Relaxed point defects in As2LiCu5S8 (Pm)

Each is one defect in a periodic cell, named by the atoms that it adds and removes. Nearby atoms may have rearranged, and its site needn't be the most stable one. Unless it was free, the lattice is the bulk crystal's, which may come from another functional.

One S vacancy (As8Cu20Li4S31, charge -2), loosely relaxed in r2SCAN:
63
Lattice="6.4032 -7.4835 6.1492 6.4032 7.4835 6.1492 -6.4173 -7.4835 6.1415" pbc="T T T"
S 2.183 -2 2.293
S 2.126 1.894 2.283
Li 0.976 -0.063 3.119
S -2.142 -5.367 5.329
S 1.21 -3.742 5.343
S 4.245 -5.603 5.409
S 4.262 -1.812 5.405
S 0.89 -0.068 5.503
Cu -4.259 -5.631 6.121
Cu 5.329 -3.693 6.106
As 5.205 0.163 6.111
As 5.331 -7.417 6.203
Cu 2.059 -5.649 6.178
Cu -0.869 -3.762 6.214
Cu 2.118 -1.849 6.194
Cu 5.658 4.302 6.28
S -1.214 -7.513 8.28
S 5.13 -7.459 8.435
S 2.149 -5.534 8.445
S 5.452 -3.744 8.38
S 8.594 -2.023 8.426
S 5.147 -0.02 8.377
S 8.59 1.953 8.437
S 5.44 3.757 8.405
S 2.16 -9.451 8.475
Cu -2.109 -5.488 8.489
S -0.979 -3.628 8.474
S 2.194 -1.987 8.456
S 2.153 1.962 8.457
As 7.506 -3.771 9.216
As 1.113 -3.749 9.217
Li 0.972 -0.028 9.213
Li 7.374 -0.038 9.179
Cu 4.314 1.903 9.213
As 7.529 3.715 9.232
As 1.088 -11.222 9.256
Cu 4.314 -9.403 9.294
Cu -2.114 -9.338 9.281
Li 0.953 -7.49 9.277
Cu 4.304 -5.517 9.288
Cu 4.335 -1.958 9.283
S 1.036 -11.285 11.48
S 4.231 -9.607 11.536
S 4.274 -5.393 11.536
S 1.058 -3.869 11.467
S 7.711 -3.724 11.499
S 4.276 -2.212 11.53
S 10.619 -1.749 11.557
S 7.336 -0.004 11.584
S 0.979 -7.559 11.676
S 1.052 -0.06 11.654
As 5.123 -0.062 12.132
As 5.071 -7.522 12.218
Cu 2.089 -9.454 12.301
Cu 2.145 -5.708 12.295
Cu 2.113 -2.014 12.298
Cu 5.638 -3.816 12.376
Cu 8.456 -1.784 12.376
Cu 7.871 -5.619 12.514
S 5.168 -7.454 14.502
S 5.423 -3.726 14.623
Cu 4.284 -5.588 15.434
Cu 4.249 -9.27 15.454

One Cu vacancy (As8Cu19Li4S32, charge -1), relaxed in r2SCAN:
63
Lattice="6.4032 -7.4835 6.1492 6.4032 7.4835 6.1492 -6.4173 -7.4835 6.1415" pbc="T T T"
S 2.165 -1.972 2.297
S 2.186 1.971 2.301
As 1.106 -3.74 3.112
Li 0.99 0.001 3.072
S 1.026 -3.739 5.297
S -2.148 -5.687 5.389
S 4.237 -5.621 5.383
S 4.234 -1.862 5.38
S 4.26 1.859 5.38
S 0.951 0.003 5.497
Cu 5.409 -3.74 6.143
As 5.274 -7.479 6.163
Cu -4.279 -5.605 6.166
Cu 2.088 -5.542 6.155
Cu 2.088 -1.935 6.157
As 5.273 -0.003 6.164
Cu 2.103 1.881 6.159
Cu 5.398 3.744 6.187
S 2.174 -9.453 8.438
S -1.28 -7.488 8.363
S 5.149 -7.473 8.376
S 2.155 -5.507 8.438
S -0.953 -3.742 8.387
S 5.429 -3.742 8.429
S 2.155 -1.974 8.44
S 5.149 -0.005 8.377
S 2.173 1.97 8.436
S 8.568 1.972 8.444
S 8.59 -1.971 8.452
S 5.422 3.743 8.466
Li 0.966 -7.48 9.194
As 1.05 -3.739 9.205
As 7.514 -3.74 9.206
Li 0.965 -0.001 9.194
Li 7.393 0 9.223
Cu -2.118 -9.391 9.258
Cu 4.306 -9.37 9.287
Cu 4.284 -5.567 9.265
Cu -2.073 -5.541 9.252
Cu 4.287 -1.912 9.263
Cu 4.303 1.891 9.29
S 1.129 -11.223 11.464
S 4.254 -9.279 11.535
S 4.248 -5.58 11.535
S 1.096 -3.74 11.462
S 7.524 -3.739 11.459
S 4.248 -1.902 11.531
S 10.662 -1.859 11.525
S 0.955 -7.488 11.633
S 0.956 0.006 11.634
S 7.356 0 11.647
Cu 2.126 -9.36 12.317
As 5.235 -7.474 12.288
Cu 2.09 -5.593 12.309
Cu 5.401 -3.741 12.31
Cu 2.094 -1.89 12.312
Cu 8.509 -1.877 12.309
As 5.236 -0.007 12.288
S 5.123 -7.474 14.512
S 5.426 -3.742 14.594
Cu 4.333 -9.422 15.397
Cu 4.283 -5.573 15.409
As 7.512 -3.741 15.36

One As vacancy (As7Cu20Li4S32, charge -5), loosely relaxed in r2SCAN:
63
Lattice="6.4032 -7.4835 6.1492 6.4032 7.4835 6.1492 -6.4173 -7.4835 6.1415" pbc="T T T"
S 2.273 -2.032 2.33
S 2.273 2.038 2.329
Li 1.09 0.004 2.883
As 1.076 -3.731 3.078
S 1.043 -3.76 5.331
S 1.197 0.002 5.306
S -2.131 -5.622 5.358
S 4.278 -5.297 5.379
S 4.313 -2.091 5.435
S 4.314 2.099 5.443
Cu -1.149 -3.758 6.015
Cu 2.151 -5.652 6.088
Cu -4.191 -5.648 6.145
Cu 2.122 -1.908 6.096
As 5.181 0.003 6.068
Cu 2.116 1.916 6.1
Cu 5.606 -3.744 6.257
Cu 5.611 3.749 6.264
S -1.554 -7.483 8.287
S -0.988 -3.769 8.341
S 5.136 0.006 8.342
S 2.135 -9.468 8.398
S 5.19 -7.476 8.371
S 2.13 -5.491 8.4
S 2.124 -1.943 8.387
S 2.129 1.95 8.391
S 5.37 -3.742 8.479
S 8.525 -1.931 8.478
S 8.524 1.936 8.477
S 5.374 3.746 8.486
Li 0.674 -7.481 8.938
As 1.07 -3.718 9.214
As 7.478 -3.744 9.22
Cu 4.238 -9.35 9.265
Cu -1.987 -9.346 9.349
Cu 4.232 -5.603 9.263
Cu 4.26 -1.861 9.302
Li 0.967 0.004 9.334
Cu 4.264 1.866 9.312
Cu -1.994 -5.636 9.359
Li 7.326 0.001 9.424
S 4.218 -9.315 11.538
S 0.942 -7.48 11.549
S 4.213 -5.652 11.535
S 7.446 -3.717 11.477
S 10.679 -2.194 11.524
S 4.271 -1.859 11.497
S 1.222 -11.246 11.568
S 1.226 -3.71 11.573
S 0.959 0.005 11.739
S 7.459 0.001 11.725
Cu 5.252 -3.726 12.149
Cu 8.56 -1.825 12.227
As 11.525 0.003 12.215
Cu 2.044 -9.307 12.329
As 5.408 -7.479 12.346
Cu 2.037 -5.651 12.33
Cu 2.216 -1.824 12.3
S 5.418 -3.715 14.482
S 5.095 -7.479 14.722
Cu 4.313 -9.472 15.414
Cu 4.306 -5.485 15.414
As 7.476 -3.755 15.359

One As vacancy (As7Cu20Li4S32, charge -6, atomic moments summing to 0.8 μB), loosely relaxed in r2SCAN:
63
Lattice="6.4032 -7.4835 6.1492 6.4032 7.4835 6.1492 -6.4173 -7.4835 6.1415" pbc="T T T"
S 2.282 -2.041 2.336
S 2.27 2.049 2.33
Li 1.097 0.002 2.859
As 1.066 -3.73 3.083
S -2.122 -5.629 5.349
S 1.047 -3.74 5.333
S 1.228 0.01 5.256
S 4.275 -5.278 5.393
S 4.326 -2.097 5.436
S 4.321 2.114 5.435
Cu -1.15 -3.759 6.017
Cu 2.151 -5.641 6.081
Cu 2.133 -1.89 6.086
As 5.166 0.006 6.058
Cu 2.128 1.906 6.1
Cu -4.177 -5.655 6.165
Cu 5.617 -3.739 6.275
Cu 5.617 3.752 6.272
S -1.545 -7.486 8.3
S -0.997 -3.759 8.339
S 5.149 0.006 8.329
S 2.126 -9.471 8.395
S 5.19 -7.476 8.351
S 2.122 -5.485 8.393
S 2.12 -1.939 8.378
S 2.123 1.952 8.388
S 5.367 -3.744 8.487
S 8.528 -1.923 8.474
S 8.519 1.938 8.47
S 5.368 3.747 8.484
Li 0.682 -7.48 8.934
As 1.058 -3.713 9.218
As 7.473 -3.734 9.225
Cu 4.228 -9.349 9.251
Cu 4.221 -5.61 9.262
Cu 4.25 -1.863 9.293
Li 0.966 0.004 9.332
Cu 4.252 1.863 9.299
Cu -1.978 -9.35 9.351
Cu -1.998 -5.628 9.356
Li 7.331 0.006 9.426
S 4.218 -9.311 11.521
S 4.223 -5.66 11.54
S 7.44 -3.74 11.479
S 10.669 -2.189 11.542
S 4.262 -1.87 11.493
S 1.224 -11.259 11.571
S 0.93 -7.488 11.551
S 1.225 -3.712 11.567
S 0.969 0.004 11.729
S 7.485 0.004 11.721
Cu 5.248 -3.73 12.164
Cu 8.543 -1.852 12.235
As 11.525 0.004 12.194
Cu 2.05 -9.313 12.332
As 5.431 -7.495 12.35
Cu 2.041 -5.659 12.327
Cu 2.211 -1.828 12.323
S 5.414 -3.734 14.487
S 5.096 -7.466 14.776
Cu 4.307 -9.465 15.429
Cu 4.275 -5.481 15.436
As 7.467 -3.755 15.371

One interstitial S atom (As8Cu20Li4S33, charge -2), loosely relaxed in r2SCAN:
65
Lattice="6.4032 -7.4835 6.1492 6.4032 7.4835 6.1492 -6.4173 -7.4835 6.1415" pbc="T T T"
S 2.106 1.902 2.232
S 2.198 -1.946 2.301
As 1.15 -3.726 3.089
Li 0.993 -0.024 3.137
S -2.088 -5.432 5.321
S 4.249 -5.558 5.403
S 1.279 -3.694 5.353
S 4.306 -1.94 5.398
S 0.987 0.06 5.519
S 3.799 2.684 5.469
Cu -4.234 -5.616 6.09
Cu 5.398 -3.769 6.149
As 5.329 -7.357 6.2
Cu 2.079 -5.603 6.206
Cu -0.798 -3.81 6.19
Cu 2.133 -1.778 6.18
As 5.556 -0.231 6.199
Cu 5.41 4.067 6.228
Cu 1.77 2.016 6.253
S -1.228 -7.556 8.12
S 5.153 -7.457 8.435
S 5.456 -3.747 8.405
S -0.953 -3.623 8.424
S 2.166 -1.985 8.449
S 8.635 -2.042 8.449
S 5.202 -0.041 8.43
S 8.602 1.99 8.431
S 5.482 3.737 8.414
S 2.178 -9.443 8.457
S 2.146 -5.549 8.466
S 2.136 1.964 8.463
Cu -2.111 -5.499 8.627
As 1.104 -11.217 9.24
Cu 4.342 -9.428 9.246
Cu 4.299 -1.954 9.233
Li 0.946 -0.023 9.192
Li 7.482 -0.027 9.178
Cu 4.323 1.918 9.204
Cu -2.081 -9.348 9.27
Li 0.932 -7.506 9.25
Cu 4.299 -5.529 9.287
As 1.109 -3.756 9.252
As 7.509 -3.764 9.256
S -1.383 -6.142 10.794
S 1.084 -11.268 11.474
S 4.375 -9.648 11.488
S 4.215 -5.392 11.534
S 1.042 -3.746 11.52
S 7.378 -3.542 11.526
S 4.182 -2.06 11.48
S 10.669 -1.643 11.549
S 1.023 0.002 11.616
S 7.424 0.047 11.557
S 1.286 -7.672 11.706
As 5.213 -0.057 12.033
As 5.152 -7.494 12.191
Cu 2.293 -9.574 12.336
Cu 2.081 -5.617 12.295
Cu 2.08 -1.895 12.321
Cu 5.358 -3.724 12.411
Cu 8.513 -1.778 12.354
S 5.165 -7.433 14.478
S 5.415 -3.724 14.642
Cu 4.307 -9.28 15.441
Cu 4.289 -5.58 15.434

One interstitial As atom (As9Cu20Li4S32, charge +3), loosely relaxed in r2SCAN:
65
Lattice="6.4032 -7.4835 6.1492 6.4032 7.4835 6.1492 -6.4173 -7.4835 6.1415" pbc="T T T"
S 2.185 -1.967 2.285
S 2.234 2.001 2.443
Li 0.987 -0.072 3.092
S 4.032 -5.788 5.221
S 1.103 -3.728 5.291
S -2.182 -5.607 5.405
Cu 5.198 -3.843 5.394
S 4.168 -1.804 5.367
S 4.279 1.83 5.408
S 0.974 0.023 5.481
Cu -0.991 -3.737 6.149
Cu 5.435 3.669 6.148
As -1.153 -7.468 6.196
Cu 2.012 -5.595 6.166
Cu 2.042 -1.885 6.159
As 5.309 -0.009 6.181
Cu 2.153 1.835 6.208
Cu -4.314 -5.446 6.26
As 6.111 -5.104 7.2
S 5.091 -7.609 8.381
S -1.271 -7.486 8.396
S 2.241 -5.493 8.427
S -0.938 -3.745 8.419
S 2.143 -1.957 8.411
S 5.21 0.041 8.399
S 8.574 1.986 8.395
S 5.448 3.725 8.413
S 2.189 -9.44 8.5
S 8.666 -1.912 8.496
S 2.211 1.944 8.462
S 5.534 -3.544 8.731
Li 0.989 -7.44 9.213
Cu 4.455 -5.588 9.198
As 1.136 -3.744 9.205
Li 0.98 -0.005 9.203
Li 7.427 0.063 9.241
As 7.523 3.75 9.197
Cu 4.321 -9.5 9.325
Cu -2.124 -9.39 9.257
Cu -1.996 -5.575 9.31
Cu 4.148 -1.654 9.346
Cu 4.321 1.92 9.297
As 7.748 -3.635 9.462
S 1.085 -11.129 11.429
S 1.123 -3.737 11.439
S 4.261 -5.637 11.495
S 10.661 -1.945 11.52
S 4.252 -9.335 11.568
S 0.98 -7.477 11.644
S 7.59 -3.731 11.642
S 4.236 -1.852 11.562
S 0.972 -0.016 11.649
S 7.337 -0.013 11.655
As 5.294 -7.475 12.309
Cu 2.12 -5.575 12.272
Cu 5.375 -3.76 12.268
Cu 2.105 -1.893 12.307
As 11.679 -0.142 12.27
Cu 2.119 -9.315 12.359
Cu 8.535 -1.833 12.396
S 5.162 -7.442 14.506
S 5.437 -3.702 14.532
Cu 4.273 -5.504 15.331
As 7.532 -3.759 15.262
Cu 4.393 -9.372 15.395

One interstitial As atom (As9Cu20Li4S32, charge +1), loosely relaxed in r2SCAN:
65
Lattice="6.4032 -7.4835 6.1492 6.4032 7.4835 6.1492 -6.4173 -7.4835 6.1415" pbc="T T T"
S 2.118 -1.934 2.247
S 2.186 1.969 2.342
As 1.079 -3.705 3.083
Li 0.932 0.031 3.085
As 3.619 -0.633 4.808
S 4.006 -2.771 5.167
S 0.915 -3.813 5.333
S 4.235 -5.703 5.412
S -2.204 -5.642 5.42
S 4.299 2.225 5.458
S 0.889 0.024 5.552
Cu 2.008 -1.96 6.114
As 5.257 -7.508 6.191
Cu -4.339 -5.599 6.219
Cu 2.072 -5.58 6.177
Cu 5.582 -3.936 6.249
Cu -1.159 -3.708 6.194
As 5.334 0.371 6.244
Cu 2.129 1.93 6.207
Cu 5.517 3.954 6.223
S -1.221 -7.494 8.352
S 5.122 -7.478 8.4
S 2.168 -5.478 8.44
S 2.165 -1.947 8.414
S 5.165 0.059 8.424
S 2.154 -9.438 8.456
S -0.994 -3.732 8.453
S 5.44 -3.746 8.47
S 8.572 -1.961 8.486
S 2.184 1.985 8.477
S 8.57 2.023 8.459
S 5.415 3.778 8.471
Cu -2.009 -9.517 9.141
As 1.112 -11.215 9.224
Li 1.013 -7.446 9.227
As 1.094 -3.717 9.206
As 7.523 -3.736 9.245
Cu 4.3 -1.887 9.221
Li 0.96 0.019 9.198
Li 7.412 0.039 9.217
Cu 4.269 -9.369 9.292
Cu -2.081 -5.581 9.344
Cu 4.286 -5.569 9.28
Cu 4.302 1.937 9.325
S 1.163 -3.682 11.449
S 1.178 -11.198 11.483
S 4.171 -9.301 11.547
S 4.231 -5.608 11.533
S 7.504 -3.727 11.476
S 4.247 -1.833 11.499
S 0.971 -7.415 11.646
S 10.644 -1.837 11.557
S 0.925 0.043 11.623
S 7.39 0.004 11.634
Cu 5.361 -3.72 12.244
Cu 2.097 -5.538 12.335
Cu 8.493 -1.883 12.338
Cu 2.098 -1.798 12.271
As 5.294 0.007 12.276
Cu 2.042 -9.299 12.378
As 5.179 -7.47 12.368
S 5.452 -3.847 14.51
S 5.099 -7.494 14.566
Cu 4.287 -9.403 15.437
Cu 4.262 -5.606 15.442

S in place of one Li atom (As8Cu20Li3S33, charge +1), loosely relaxed in r2SCAN:
64
Lattice="6.4032 -7.4835 6.1492 6.4032 7.4835 6.1492 -6.4173 -7.4835 6.1415" pbc="T T T"
S 2.25 -2.134 2.187
S 2.248 2.137 2.19
S 1.419 0.003 3.728
S 1.077 -3.725 5.287
S 4.332 -1.884 5.341
S 4.331 1.889 5.343
S -2.162 -5.633 5.365
S 4.224 -5.616 5.366
S 1.259 0.004 5.652
Cu -4.34 -5.619 6.114
Cu 2.076 -5.567 6.148
Cu -1.038 -3.729 6.132
As 5.301 0.003 6.145
As -1.144 -7.482 6.157
As 5.212 -7.481 6.163
Cu 5.412 -3.791 6.17
Cu 2.257 -2.037 6.212
Cu 2.251 2.044 6.211
Cu 5.408 3.79 6.168
S 5.141 -7.481 8.339
S 2.143 -9.454 8.42
S -1.312 -7.477 8.36
S 2.142 -5.511 8.418
S 5.397 -3.766 8.439
S -0.989 -3.708 8.411
S 8.546 -1.903 8.433
S 5.113 0.005 8.351
S 8.542 1.909 8.431
S 5.4 3.768 8.436
S 2.156 -1.949 8.454
S 2.155 1.953 8.453
Cu -2.101 -9.413 9.227
Li 0.941 -7.482 9.162
Cu -2.103 -5.538 9.228
As 1.084 -3.739 9.193
As 7.482 -3.681 9.175
Li 0.912 0.002 9.215
Li 7.322 0.004 9.246
As 7.482 3.688 9.178
Cu 4.243 -9.337 9.259
Cu 4.241 -5.626 9.258
Cu 4.303 -1.906 9.254
Cu 4.3 1.915 9.256
S 1.101 -11.224 11.44
S 1.097 -3.732 11.44
S 7.478 -3.749 11.435
S 4.197 -9.345 11.517
S 4.199 -5.617 11.517
S 10.626 -1.865 11.516
S 4.239 -1.847 11.509
S 0.961 -7.477 11.588
S 0.915 0.005 11.611
S 7.363 0.003 11.66
Cu 2.047 -9.355 12.302
As 5.176 -7.48 12.345
Cu 2.048 -5.599 12.299
Cu 5.363 -3.75 12.281
Cu 2.064 -1.854 12.261
Cu 8.481 -1.911 12.299
S 5.066 -7.478 14.548
S 5.414 -3.767 14.56
As 7.485 -3.738 15.344
Cu 4.258 -9.398 15.397
Cu 4.255 -5.556 15.395

S in place of one Li atom (As8Cu20Li3S33, charge -1), loosely relaxed in r2SCAN:
64
Lattice="6.4032 -7.4835 6.1492 6.4032 7.4835 6.1492 -6.4173 -7.4835 6.1415" pbc="T T T"
S 2.114 1.99 2.307
S 1.155 -0.697 3.727
S 1.102 -3.766 5.32
S 4.326 -1.864 5.342
S 4.287 1.908 5.336
S -2.157 -5.57 5.352
S 4.24 -5.581 5.374
S 1.179 -0.104 5.605
As -1.127 -7.419 6.144
Cu -1.022 -3.622 6.114
As 5.281 0.032 6.121
Cu 2.133 1.9 6.09
As 5.217 -7.443 6.204
Cu -4.291 -5.558 6.19
Cu 2.105 -5.581 6.155
Cu 5.449 -3.763 6.15
Cu 2.27 -2.075 6.246
Cu 5.381 3.793 6.176
S -3.942 -9.825 8.099
S 5.099 0.032 8.33
S 2.159 -9.487 8.43
S -1.27 -7.422 8.356
S 5.058 -7.417 8.368
S 2.127 -5.514 8.419
S -1.032 -3.701 8.394
S 5.419 -3.725 8.417
S 8.539 -1.893 8.436
S 2.172 1.937 8.395
S 5.45 3.809 8.44
S 2.152 -1.988 8.485
S 8.484 1.834 8.485
Li 0.974 -7.508 9.169
Cu -2.17 -5.527 9.22
As 1.034 -3.761 9.206
As 7.519 -3.721 9.168
Cu 4.321 -1.889 9.227
Li 0.948 0.006 9.238
Cu 4.306 1.966 9.233
As 7.57 3.744 9.186
Cu -2.046 -9.332 9.251
Cu 4.283 -9.344 9.27
Cu 4.23 -5.51 9.28
Li 7.282 -0.041 9.267
S 1.139 -11.21 11.447
S 1.063 -3.694 11.441
S 7.489 -3.744 11.435
S 4.233 -9.241 11.535
S 4.117 -5.518 11.535
S 4.291 -1.802 11.483
S 10.633 -1.838 11.525
S 0.959 -7.461 11.593
S 0.919 0.074 11.642
S 7.383 -0.007 11.66
Cu 2.118 -1.778 12.104
Cu 2.095 -9.336 12.305
Cu 1.981 -5.57 12.35
Cu 5.376 -3.743 12.298
Cu 8.5 -1.92 12.308
As 5.226 -7.36 12.368
S 5.104 -7.461 14.595
S 5.427 -3.757 14.582
As 7.503 -3.776 15.342
Cu 4.241 -9.378 15.409
Cu 4.224 -5.557 15.402

S in place of one Li atom (As8Cu20Li3S33, charge -3), loosely relaxed in r2SCAN:
64
Lattice="6.4032 -7.4835 6.1492 6.4032 7.4835 6.1492 -6.4173 -7.4835 6.1415" pbc="T T T"
S 2.172 2.181 2.306
S 1.582 -0.425 2.99
S 1.688 -0.132 5.022
S -2.239 -5.654 5.391
S 4.254 -5.355 5.414
S 0.95 -3.773 5.378
S 4.406 -2.261 5.363
S 4.385 2.209 5.364
As 5.061 0.005 5.984
Cu 2.223 1.954 6.027
Cu -1.2 -3.707 6.087
Cu 2.242 -2.05 6.109
As -1.091 -7.455 6.182
Cu -4.446 -5.649 6.23
Cu 2.11 -5.532 6.2
Cu 5.711 -3.839 6.241
Cu 5.63 3.825 6.262
S 4.917 -7.459 8.325
S 5.126 0.032 8.286
S 2.118 1.887 8.313
S -3.995 -9.638 8.444
S 2.125 -9.515 8.433
S -1.257 -7.425 8.428
S -1.026 -3.663 8.36
S 2.128 -1.899 8.371
S 2.147 -5.432 8.473
S 5.401 -3.718 8.472
S 8.513 -1.791 8.467
S 8.521 1.849 8.455
S 5.343 3.774 8.488
Li 1.022 -7.472 9.215
As 1.038 -3.661 9.198
As 7.481 -3.596 9.219
Cu 4.247 -1.824 9.234
Cu -1.825 -9.426 9.301
Cu 4.205 -9.352 9.338
Cu -2.097 -5.472 9.27
Cu 4.263 -5.542 9.331
Li 0.868 0.005 9.276
Li 7.242 0.03 9.278
Cu 4.202 1.86 9.263
As 7.402 3.578 9.288
S 1.306 -11.224 11.454
S 7.401 -3.755 11.458
S 1.245 -3.688 11.493
S 4.218 -1.797 11.512
S 4.168 -9.24 11.603
S 0.846 -7.465 11.591
S 4.131 -5.665 11.595
S 10.644 -2.094 11.563
S 0.836 0.002 11.692
S 7.465 0.007 11.684
Cu 5.239 -3.752 12.185
Cu 1.992 -9.254 12.343
Cu 1.959 -5.653 12.344
Cu 8.495 -1.958 12.313
As 11.406 0.011 12.263
As 5.421 -7.433 12.37
Cu 2.055 -1.771 12.374
S 5.413 -3.82 14.461
S 5.023 -7.464 14.618
As 7.465 -3.819 15.32
Cu 4.228 -9.397 15.457
Cu 4.229 -5.534 15.461

S in place of one Cu atom (As8Cu19Li4S33, charge +1), loosely relaxed in r2SCAN:
64
Lattice="6.4032 -7.4835 6.1492 6.4032 7.4835 6.1492 -6.4173 -7.4835 6.1415" pbc="T T T"
S 2.219 -1.951 2.266
S 2.083 1.94 2.26
Li 0.966 -0.046 3.077
S 1.199 -3.738 5.227
S -2.265 -5.896 5.281
S 4.286 -5.626 5.368
S 4.284 -1.854 5.368
S 4.256 1.861 5.399
S 0.982 -0.01 5.492
Cu -4.343 -5.639 6.141
Cu 2.158 -5.566 6.148
Cu 5.441 -3.74 6.112
Cu 2.159 -1.911 6.149
As 5.297 -7.482 6.155
As 5.297 0.002 6.162
Cu 2.097 1.876 6.17
Cu 5.411 3.739 6.167
S -1.438 -3.742 6.763
S 2.19 -9.459 8.431
S -1.229 -7.483 8.361
S 5.143 -7.469 8.359
S 2.187 -5.516 8.417
S 5.421 -3.742 8.39
S 2.188 -1.967 8.418
S 8.49 -1.947 8.411
S 5.147 -0.006 8.367
S 2.191 1.976 8.431
S 8.62 1.951 8.413
S 5.481 3.743 8.447
S -1.241 -3.744 8.672
Cu 4.354 -9.407 9.232
Li 1.013 -7.485 9.191
Cu 4.328 -5.554 9.249
As 7.477 -3.743 9.21
Cu 4.332 -1.924 9.249
Li 1.007 0.004 9.181
Li 7.377 0.041 9.224
Cu 4.355 1.929 9.244
As 7.619 3.741 9.202
Cu -2.068 -9.376 9.255
Cu -2.28 -5.732 9.31
As 1.185 -3.74 9.255
S 1.161 -11.224 11.448
S 4.131 -9.065 11.42
S 4.274 -5.537 11.509
S 1.139 -3.739 11.487
S 7.558 -3.74 11.456
S 4.275 -1.939 11.507
S 10.659 -1.861 11.544
S 0.958 -7.439 11.613
S 0.96 -0.04 11.607
S 7.388 0.013 11.641
Cu 2.059 -9.327 12.294
As 5.284 -7.389 12.283
Cu 2.132 -5.587 12.294
Cu 5.453 -3.739 12.306
Cu 2.132 -1.888 12.296
Cu 8.505 -1.872 12.318
As 5.289 -0.092 12.288
S 5.168 -7.48 14.506
S 5.452 -3.743 14.594
Cu 4.33 -5.588 15.403
As 7.532 -3.741 15.352
Cu 4.131 -9.24 15.455

S in place of one As atom (As7Cu20Li4S33, charge +1), loosely relaxed in r2SCAN:
64
Lattice="6.4032 -7.4835 6.1492 6.4032 7.4835 6.1492 -6.4173 -7.4835 6.1415" pbc="T T T"
S 2.195 -1.984 2.262
S 2.193 1.986 2.276
Li 0.998 -0.003 3.027
S -2.244 -5.352 5.331
S 1.127 -3.739 5.324
S 4.267 -5.637 5.361
S 4.224 -1.825 5.355
S 4.225 1.835 5.375
S 0.946 0.001 5.459
Cu -4.303 -5.552 6.115
Cu -0.999 -3.707 6.108
Cu 5.324 -3.723 6.095
Cu 5.311 3.747 6.108
As 5.302 -7.479 6.18
Cu 2.14 -5.551 6.187
Cu 2.069 -1.872 6.16
As 5.266 0.004 6.199
Cu 2.064 1.867 6.162
S -0.943 -7.459 6.308
S -1.102 -7.457 8.39
S 5.128 -7.484 8.395
S 5.451 -3.766 8.384
S -0.984 -3.747 8.408
S 2.141 -1.97 8.426
S 5.051 -0.005 8.428
S 2.154 1.96 8.431
S 5.447 3.745 8.394
S 2.192 -9.481 8.47
S 2.188 -5.496 8.461
S 8.558 -1.943 8.459
S 8.553 1.947 8.457
Cu -2.078 -9.353 9.215
Cu -2.085 -5.586 9.246
As 1.09 -3.738 9.201
As 7.523 -3.736 9.195
Li 0.985 -0.004 9.235
As 7.521 3.746 9.189
Cu 4.348 -9.413 9.275
Li 1.09 -7.488 9.285
Cu 4.338 -5.559 9.28
Cu 4.315 -1.978 9.264
Li 7.31 0 9.325
Cu 4.305 1.966 9.297
S 4.135 -2.176 11.432
S 1.037 -11.207 11.463
S 4.236 -9.352 11.528
S 4.235 -5.599 11.534
S 1.012 -3.775 11.458
S 7.533 -3.742 11.474
S 10.653 -1.829 11.506
S 0.975 -7.485 11.694
S 1.018 -0.01 11.682
S 7.412 0.009 11.821
Cu 2.099 -1.95 12.236
Cu 2.09 -9.383 12.3
As 5.258 -7.48 12.307
Cu 2.087 -5.589 12.296
Cu 5.405 -3.772 12.259
Cu 8.535 -1.925 12.346
S 5.15 -7.478 14.519
S 5.424 -3.737 14.562
Cu 4.29 -9.392 15.377
Cu 4.283 -5.57 15.381
As 7.498 -3.753 15.353

Li in place of one S atom (As8Cu20Li5S31, charge +1), loosely relaxed in r2SCAN:
64
Lattice="6.4032 -7.4835 6.1492 6.4032 7.4835 6.1492 -6.4173 -7.4835 6.1415" pbc="T T T"
Li 0.894 -0.001 1.87
S 2.182 -1.929 2.384
S 2.182 1.931 2.382
As 1.055 -3.731 3.115
Li 2.76 0.012 4.083
S 4.275 -1.816 5.338
S 4.281 1.811 5.341
S -2.192 -5.625 5.429
S 4.145 -5.611 5.383
S 0.974 -3.708 5.373
As -1.157 -7.484 6.188
As 5.1 -7.485 6.18
Cu -4.332 -5.607 6.206
Cu 2.009 -5.541 6.216
Cu 5.326 -3.769 6.18
Cu -1.16 -3.675 6.191
Cu 5.327 3.773 6.184
As 5.33 -0.002 6.268
Cu 2.453 -2.44 6.364
Cu 2.458 2.442 6.363
S -1.255 -7.484 8.405
S 5.015 -7.482 8.399
S 2.118 -9.47 8.488
S 2.119 -5.5 8.487
S 5.39 -3.776 8.468
S -1 -3.671 8.459
S 2.155 -1.957 8.496
S 8.538 -2.015 8.467
S 5.133 0.002 8.462
S 2.153 1.959 8.494
S 8.54 2.013 8.468
S 5.391 3.773 8.472
Cu -2.039 -9.452 9.199
Cu -2.039 -5.514 9.2
Li 0.864 0.001 9.227
As 1.06 -11.236 9.268
Cu 4.242 -9.395 9.33
Li 0.987 -7.484 9.279
Cu 4.239 -5.569 9.334
As 7.456 -3.75 9.268
As 1.061 -3.73 9.263
Cu 4.296 -1.923 9.318
Li 7.411 0 9.252
Cu 4.29 1.926 9.324
S 1.051 -11.236 11.515
S 7.377 -3.781 11.523
S 1.047 -3.728 11.511
S 10.546 -1.879 11.526
S 4.186 -9.27 11.579
S 4.187 -5.7 11.584
S 4.209 -1.859 11.574
S 0.979 -7.48 11.713
S 0.851 -0.001 11.703
S 7.34 -0.004 11.685
As 5.497 -7.485 12.237
Cu 5.24 -3.806 12.339
Cu 2.058 -9.386 12.352
Cu 2.059 -5.573 12.354
Cu 8.414 -1.95 12.368
Cu 2.073 -1.877 12.358
S 5.086 -7.484 14.473
S 5.404 -3.814 14.606
Cu 4.227 -9.347 15.416
Cu 4.229 -5.62 15.42
